Relaxed surfaces of Hf2Pd2Au (Cmcm)

Miller indices refer to the conventional cell with roughly a = 14.6 Å, b = 4.8 Å, c = 4.8 Å. A slab's termination, or an adsorbate's site, needn't be the most stable one. Unless it was free, the lattice is the bulk crystal's, which may come from another functional.

A (001) slab (6 Au, 12 Hf and 12 Pd atoms), relaxed in LDA:
30
Lattice="4.867 0 0 2.4335 7.2921 0 0 0 27.0209" pbc="T T F"
Hf 3.642 1.68 7.484
Hf 6.076 5.612 7.484
Au 1.209 0 7.634
Pd 1.208 2.872 7.561
Pd 3.641 4.42 7.561
Au 3.655 0 9.726
Hf 1.215 1.655 9.896
Pd 3.65 2.866 9.871
Pd 6.084 4.426 9.871
Hf 3.648 5.637 9.896
Hf 3.637 1.645 12.28
Pd 1.196 2.881 12.311
Pd 3.63 4.411 12.311
Hf 6.07 5.647 12.28
Au 1.192 0 12.426
Au 3.675 0 14.595
Hf 1.231 1.645 14.741
Pd 3.671 2.881 14.71
Pd 6.104 4.411 14.71
Hf 3.664 5.647 14.741
Hf 3.652 1.655 17.125
Hf 6.086 5.637 17.125
Pd 1.217 2.866 17.15
Pd 3.65 4.426 17.15
Au 1.212 0 17.295
Au 3.658 0 19.387
Hf 1.225 1.68 19.537
Pd 3.659 2.872 19.46
Pd 6.093 4.42 19.46
Hf 3.658 5.612 19.537

A (010) slab (10 Au, 20 Hf and 20 Pd atoms), relaxed in LDA:
50
Lattice="4.8084 0 0 0 14.5842 0 0 0 25.1582" pbc="T T F"
Hf 1.202 5.612 7.718
Hf 1.202 8.972 7.718
Au 1.202 0 7.835
Hf 3.606 1.644 7.789
Pd 1.202 2.862 7.776
Pd 3.606 4.393 7.848
Pd 3.606 10.191 7.848
Pd 1.202 11.723 7.776
Hf 3.606 12.94 7.789
Au 3.606 7.292 7.902
Au 1.202 7.292 9.966
Hf 1.202 1.659 10.117
Pd 1.202 4.426 10.105
Pd 1.202 10.158 10.105
Hf 1.202 12.925 10.117
Au 3.606 0 10.233
Pd 3.606 2.866 10.203
Hf 3.606 5.637 10.17
Hf 3.606 8.947 10.17
Pd 3.606 11.718 10.203
Au 1.202 0 12.474
Pd 1.202 2.883 12.543
Hf 1.202 5.663 12.536
Hf 1.202 8.922 12.536
Pd 1.202 11.701 12.543
Hf 3.606 1.63 12.622
Pd 3.606 4.409 12.615
Pd 3.606 10.175 12.615
Hf 3.606 12.955 12.622
Au 3.606 7.292 12.684
Au 1.202 7.292 14.925
Hf 1.202 1.655 14.988
Pd 1.202 4.426 14.956
Hf 3.606 5.633 15.041
Hf 3.606 8.951 15.041
Pd 1.202 10.158 14.956
Hf 1.202 12.929 14.988
Pd 3.606 2.866 15.053
Pd 3.606 11.718 15.053
Au 3.606 0 15.192
Au 1.202 0 17.256
Pd 1.202 2.899 17.311
Au 3.606 7.292 17.323
Pd 1.202 11.685 17.311
Hf 3.606 1.68 17.441
Pd 3.606 4.43 17.382
Hf 1.202 5.648 17.369
Hf 1.202 8.936 17.369
Pd 3.606 10.154 17.382
Hf 3.606 12.904 17.441

A (100) slab (4 Au, 8 Hf and 8 Pd atoms), relaxed in LDA with the first 8 atoms held:
20
Lattice="4.8084 0 0 0 4.867 0 0 0 27.9364" pbc="T T F"
Pd 1.202 1.099 11.906
Pd 3.606 3.768 11.906
Hf 3.606 1.3 13.144
Hf 1.202 3.567 13.144
Au 1.202 1.005 14.792
Au 3.606 3.862 14.792
Hf 3.606 1.3 16.44
Hf 1.202 3.567 16.44
Au 3.606 1.286 7.646
Au 1.202 3.581 7.646
Hf 1.202 1.17 9.095
Hf 3.606 3.697 9.095
Pd 3.606 1.327 10.441
Pd 1.202 3.54 10.441
Pd 1.202 1.118 17.677
Pd 3.606 3.75 17.677
Pd 3.606 1.283 19.262
Pd 1.202 3.584 19.262
Hf 1.202 1.176 20.339
Hf 3.606 3.692 20.339

A (110) slab (6 Au, 12 Hf and 12 Pd atoms), relaxed in LDA with the first 10 atoms held:
30
Lattice="4.8084 0 0 0 7.6874 0 0 0 28.0484" pbc="T T F"
Hf 3.606 5.766 12.117
Pd 1.202 4.527 12.318
Pd 3.606 3.16 13.022
Hf 1.202 1.922 13.224
Au 3.606 0.452 14.026
Hf 1.202 6.483 14.267
Pd 3.606 5.372 14.849
Pd 1.202 3.856 15.108
Hf 3.606 2.745 15.69
Au 1.202 1.088 15.932
Hf 3.606 4.223 7.66
Pd 1.202 3.102 7.848
Pd 3.606 1.662 8.462
Hf 1.202 0.427 8.635
Au 3.606 6.56 9.298
Hf 1.202 4.965 9.663
Pd 3.606 3.826 10.259
Pd 1.202 2.305 10.518
Hf 3.606 1.181 11.057
Au 1.202 7.263 11.322
Hf 3.606 7.327 16.738
Pd 1.202 6.086 16.914
Pd 3.606 4.686 17.639
Hf 1.202 3.468 17.836
Au 3.606 1.96 18.649
Hf 1.202 0.361 18.908
Pd 3.606 6.899 19.339
Pd 1.202 5.457 19.634
Hf 3.606 4.3 20.209
Au 1.202 2.779 20.363
